Relaxed structures from a DFT study of HF adsorbed on hydroxylated monoclinic ZrO2(-111), with 4.5 bridging OH per nm²

They can include metastable forms and reference structures, such as a clean host or a free molecule. Learned potentials proposed many of the starting structures, and made any amorphous part.

A slab (FH13O78Zr36), relaxed in r2SCAN+rVV10 with the first 45 atoms held:
128
Lattice="11.9703 0 0 -4.9808 11.1149 0 0 0 27" pbc="T T F"
H 0.136 2.003 5.001
H 6.455 5.707 5.001
H 0.808 9.414 5
H 7.439 2.711 5.131
H 1.79 6.416 5.131
H -3.862 10.115 5.135
O -0.314 2.757 5.399
O 6.005 6.461 5.4
O 0.357 10.167 5.4
O 7.946 3.331 5.665
O 2.297 7.037 5.664
O -3.355 10.739 5.665
O 10.665 0.424 6.316
O 5.014 4.129 6.315
O -0.636 7.834 6.316
O 4.149 0.677 6.63
O 8.146 0.699 6.563
Zr 9.684 2.355 6.648
O -1.501 4.382 6.631
O 2.496 4.404 6.561
Zr 4.033 6.059 6.648
O -3.155 8.109 6.562
O 4.819 8.087 6.63
Zr -1.617 9.764 6.647
Zr 3.741 2.632 7.046
Zr -1.91 6.337 7.046
Zr 4.411 10.042 7.046
Zr 6.226 0.108 7.101
Zr 0.575 3.813 7.1
Zr 6.894 7.518 7.101
O 1.75 2.014 7.175
O 8.07 5.719 7.178
O 2.42 9.424 7.178
Zr 0.501 0.4 7.405
Zr 6.821 4.106 7.405
Zr 1.17 7.811 7.405
O 5.89 2.14 7.743
O 0.24 5.845 7.743
O 6.559 9.55 7.743
O -0.659 2.231 8.026
O 5.661 5.936 8.027
O 0.011 9.641 8.027
O 8.57 3.07 8.241
O 2.919 6.775 8.241
O -2.731 10.48 8.24
O 3.802 3.014 8.986
O -1.849 6.72 8.982
O 4.46 10.407 8.99
O 6.685 0.188 9.323
O 1.035 3.899 9.311
O 7.344 7.609 9.318
O 0.237 0.312 9.541
O 6.557 4.019 9.546
O 0.918 7.726 9.546
Zr -0.093 5.736 9.836
Zr 6.228 9.445 9.847
Zr 5.561 2.031 9.852
O 4.247 0.466 10.014
O -1.401 4.168 10.015
O 4.916 7.87 10.056
Zr -0.286 2.336 10.167
Zr 6.046 6.041 10.183
Zr 0.388 9.747 10.174
Zr 8.618 3.555 10.255
Zr 2.975 7.256 10.279
Zr -2.681 10.968 10.256
O 9.736 1.722 10.406
O 4.09 5.432 10.439
O -1.558 9.141 10.412
Zr 8.422 0.159 10.589
Zr 2.776 3.854 10.567
Zr -2.876 7.574 10.574
O 1.776 1.871 10.874
O 8.118 5.579 10.854
O 2.449 9.265 10.908
O 7.298 1.995 11.109
O 1.649 5.7 11.105
O -3.998 9.411 11.106
O 4.536 2.891 11.449
O -1.097 6.608 11.423
O 5.208 10.31 11.437
O -0.236 2.802 12.19
O 6.122 6.489 12.21
O 0.434 10.24 12.201
O 8.989 3.655 12.388
O -2.311 11.072 12.393
O 3.316 7.341 12.508
O 8.078 0.056 12.684
O 2.433 3.745 12.659
O -3.193 7.458 12.663
Zr 1.514 1.77 13.02
Zr 7.872 5.469 13.01
Zr 2.182 9.188 13.045
O 6.565 3.874 13.236
O 0.266 0.177 13.276
Zr 7.739 2.086 13.326
Zr 2.075 5.737 13.283
O 0.93 7.577 13.341
Zr -3.52 9.498 13.32
Zr 4.575 3.304 13.394
Zr -1.068 6.964 13.364
Zr 5.249 10.684 13.378
O 9.821 1.517 13.8
Zr -1.357 3.538 13.779
O 0.143 5.158 13.768
Zr 5.087 7.317 13.837
O -1.471 8.93 13.79
O 6.502 8.92 13.795
Zr -0.684 10.97 13.791
O 5.819 1.504 13.876
O 4.056 5.252 13.93
O 3.315 1.786 14.108
O -2.319 5.464 14.117
O 3.968 9.192 14.109
O 6.84 6.278 14.671
O 0.393 2.573 14.759
O 1.038 9.982 14.779
O 8.629 3.148 15.021
O -2.636 10.567 15.024
H 0.906 3.188 15.295
H 1.555 10.584 15.325
H 1.889 0.2 15.426
H 8.182 3.902 15.421
O 2.213 6.376 15.492
H 6.992 6.369 15.613
H 1.646 7.121 15.721
H 3.142 6.615 15.775
F 4.606 7.158 15.808

A slab (H12O78Zr36), relaxed in r2SCAN+rVV10 with the first 45 atoms held:
126
Lattice="11.9703 0 0 -4.9808 11.1149 0 0 0 27" pbc="T T F"
H 0.136 2.003 5.001
H 6.455 5.707 5.001
H 0.808 9.414 5
H 7.439 2.711 5.131
H 1.79 6.416 5.131
H -3.862 10.115 5.135
O -0.314 2.757 5.399
O 6.005 6.461 5.4
O 0.357 10.167 5.4
O 7.946 3.331 5.665
O 2.297 7.037 5.664
O -3.355 10.739 5.665
O 10.665 0.424 6.316
O 5.014 4.129 6.315
O -0.636 7.834 6.316
O 4.149 0.677 6.63
O 8.146 0.699 6.563
Zr 9.684 2.355 6.648
O -1.501 4.382 6.631
O 2.496 4.404 6.561
Zr 4.033 6.059 6.648
O -3.155 8.109 6.562
O 4.819 8.087 6.63
Zr -1.617 9.764 6.647
Zr 3.741 2.632 7.046
Zr -1.91 6.337 7.046
Zr 4.411 10.042 7.046
Zr 6.226 0.108 7.101
Zr 0.575 3.813 7.1
Zr 6.894 7.518 7.101
O 1.75 2.014 7.175
O 8.07 5.719 7.178
O 2.42 9.424 7.178
Zr 0.501 0.4 7.405
Zr 6.821 4.106 7.405
Zr 1.17 7.811 7.405
O 5.89 2.14 7.743
O 0.24 5.845 7.743
O 6.559 9.55 7.743
O -0.659 2.231 8.026
O 5.661 5.936 8.027
O 0.011 9.641 8.027
O 8.57 3.07 8.241
O 2.919 6.775 8.241
O -2.731 10.48 8.24
O 3.796 3.014 8.987
O -1.854 6.715 8.989
O 4.466 10.42 8.99
O 6.686 0.194 9.317
O 1.035 3.902 9.318
O 7.354 7.605 9.319
O 0.241 0.314 9.546
O 6.561 4.019 9.546
O 0.912 7.725 9.545
Zr 5.562 2.029 9.843
Zr -0.088 5.735 9.842
Zr 6.231 9.441 9.846
O 4.245 0.465 10.011
O -1.404 4.169 10.018
O 4.916 7.874 10.017
Zr -0.284 2.339 10.171
Zr 6.037 6.044 10.17
Zr 0.387 9.751 10.169
Zr 8.618 3.553 10.264
Zr 2.968 7.263 10.263
Zr -2.682 10.966 10.262
O 9.742 1.724 10.417
O 4.089 5.434 10.419
O -1.56 9.136 10.418
Zr 8.425 0.158 10.588
Zr 2.772 3.866 10.584
Zr -2.877 7.57 10.587
O 1.776 1.873 10.885
O 8.098 5.577 10.886
O 2.445 9.284 10.889
O 7.302 1.992 11.112
O 1.648 5.705 11.119
O -3.998 9.403 11.114
O 4.537 2.888 11.432
O -1.099 6.597 11.439
O 5.212 10.292 11.444
O -0.23 2.827 12.198
O 6.094 6.532 12.196
O 0.448 10.244 12.19
O 8.989 3.652 12.399
O 3.327 7.368 12.402
O -2.301 11.067 12.397
O 8.096 0.043 12.693
O 2.439 3.754 12.685
O -3.202 7.455 12.688
Zr 1.523 1.781 13.025
Zr 7.844 5.478 13.025
Zr 2.197 9.202 13.031
O 0.274 0.172 13.262
Zr 7.762 2.075 13.34
O 6.59 3.875 13.28
Zr 2.123 5.79 13.333
O 0.947 7.587 13.345
Zr -3.526 9.491 13.336
Zr 4.595 3.257 13.369
Zr -1.052 6.952 13.378
Zr 5.275 10.666 13.384
O 5.821 1.474 13.8
O 9.842 1.509 13.792
Zr -1.353 3.533 13.79
O 4.189 5.218 13.774
Zr 4.977 7.244 13.789
O -1.459 8.908 13.823
Zr -0.675 10.974 13.778
O 0.192 5.188 13.863
O 6.524 8.898 13.874
O 3.314 1.779 14.123
O -2.328 5.463 14.117
O 4.004 9.16 14.107
O 0.389 2.558 14.766
O 6.714 6.266 14.764
O 1.018 9.979 14.771
O 8.658 3.132 15.032
O -2.635 10.556 15.033
O 3.061 6.831 15.051
H 0.683 9.21 15.245
H 0.9 3.18 15.294
H 7.223 6.894 15.289
H 1.895 0.195 15.431
H 8.204 3.881 15.435
H 2.664 7.605 15.463
